Relaxed structures from a DFT study of the aqueous cleavage of the In-As bond of InCl2(H2O)-AsH2 (a cluster model of InAs) by HBr; 3 further explicit waters, its parts already together

They can include metastable forms and fragments. Learned potentials proposed many of the starting structures.

The reactants' complex (1 As, 1 Br, 2 Cl, 11 H, 1 In and 4 O atoms, singlet), relaxed in B3LYP-D4 in a continuum of water:
20
pbc="F F F"
O -1.466 0.896 -0.777
In -1.536 -1.303 -0.292
Cl -1.002 -1.171 2.152
Cl -3.971 -1.431 -0.229
As 0.161 -2.611 -1.742
Br 1.058 1.621 -2.706
O -0.453 2.014 1.514
O 2.068 -0.979 1.006
O 1.82 1.458 0.364
H -1.237 1.442 0.015
H -0.748 1.094 -1.436
H -0.623 -2.3 -3.014
H -0.587 -3.923 -1.513
H 1.626 1.514 -0.626
H -0.621 2.856 1.966
H -0.65 1.308 2.159
H 1.986 -1.529 0.206
H 1.245 -1.157 1.506
H 1.955 0.45 0.602
H 0.975 1.751 0.845

The products' complex (1 As, 1 Br, 2 Cl, 11 H, 1 In and 4 O atoms, singlet), relaxed in B3LYP-D4 in a continuum of water:
20
pbc="F F F"
O -0.787 0.745 -1.619
In -1.712 0.87 0.508
Cl -1.016 3.241 0.539
Cl -3.917 1.068 -0.598
As 2.677 1.325 -1.453
Br -2.476 0.524 2.991
O 0.301 -2.419 1.386
O 0.424 0.298 1.134
O -1.855 -1.403 0.078
H -0.925 -0.133 -2.013
H 0.185 0.876 -1.618
H 3.811 0.33 -1.64
H 3.52 2.336 -0.693
H 0.524 -0.678 1.267
H 0.212 -2.792 2.278
H 0.925 -2.998 0.921
H 2.88 1.992 -2.804
H 1.085 0.542 0.458
H -1.154 -1.919 0.551
H -2.703 -1.803 0.327

An intermediate (1 As, 1 Br, 2 Cl, 11 H, 1 In and 4 O atoms, singlet), relaxed in B3LYP-D4 in a continuum of water:
20
pbc="F F F"
O -1.803 0.515 1.255
In 1.972 -0.197 -1.044
Cl 1.541 -1.882 0.781
Cl 2.235 1.855 0.35
As 0.061 -0.047 -2.799
Br 4.44 -0.759 -1.643
O 0.103 0.102 2.939
O -0.9 2.366 -0.282
O -1.621 -1.732 0.001
H -1.793 -0.354 0.712
H -0.968 2.021 -1.19
H 1.047 0.162 -3.946
H 0.054 -1.563 -2.983
H -0.679 -1.948 0.159
H -1.084 0.385 1.974
H 0.67 -0.507 2.423
H -1.469 1.266 0.635
H 0.063 2.362 -0.098
H -0.173 -0.407 3.718
H -1.697 -1.639 -0.963

An intermediate (1 As, 1 Br, 2 Cl, 11 H, 1 In and 4 O atoms, singlet), relaxed in B3LYP-D4 in a continuum of water:
20
pbc="F F F"
O -0.174 1.353 0.444
In -1.029 0.1 -1.315
Cl -3.262 0.02 -0.133
Cl -1.411 2.232 -2.531
As -0.02 -2.026 0.159
Br -1.599 -1.527 -3.332
O -1.656 0.582 2.591
O 2.468 0.546 0.325
O 1.186 0.251 -2.06
H 0.776 1.117 0.561
H -0.623 1.123 1.298
H 1.245 -2.666 -0.346
H 0.352 -1.773 1.594
H 2.705 -0.281 0.774
H -2.014 1.312 3.12
H -2.38 0.337 1.98
H -0.898 -3.24 0.309
H 3.22 1.144 0.466
H 1.788 0.365 -1.283
H 1.327 1.032 -2.621

A reactant or product on its own (1 Br, 2 Cl, 2 H, 1 In and 1 O atoms, singlet), relaxed in B3LYP-D4 in a continuum of water:
7
pbc="F F F"
O -0.562 -1.16 0.506
In 0.272 0.781 -0.17
Cl 1.852 1.24 1.552
Cl 1.274 0.327 -2.285
Br -1.786 2.229 -0.202
H 0.11 -1.829 0.733
H -1.16 -1.587 -0.134
